Relaxed crystal structures

ZrSnO4 (I41/a), relaxed in r2SCAN+rVV10:
{"group": "I4_1/a", "origin": 2, "cell": {"a": 5.077, "c": 10.58}, "sites": [["Sn", "4a", 0, 0.25, 0.125], ["Zr", "4b", 0, 0.25, 0.625], ["O", "16f", 0.2082, 0.0173, 0.7825]]}

ZrSnO4 (C2/c), relaxed in r2SCAN+rVV10:
{"group": "I2/a", "cell": {"a": 5.051, "b": 10.567, "c": 5.142, "beta": 95.82}, "sites": [["Sn", "4e", 0.25, 0.0984, 0], ["Zr", "4e", 0.25, 0.6362, 0], ["O", "8f", 0.0179, 0.7844, 0.1786], ["O", "8f", 0.4979, 0.4695, 0.2428]]}
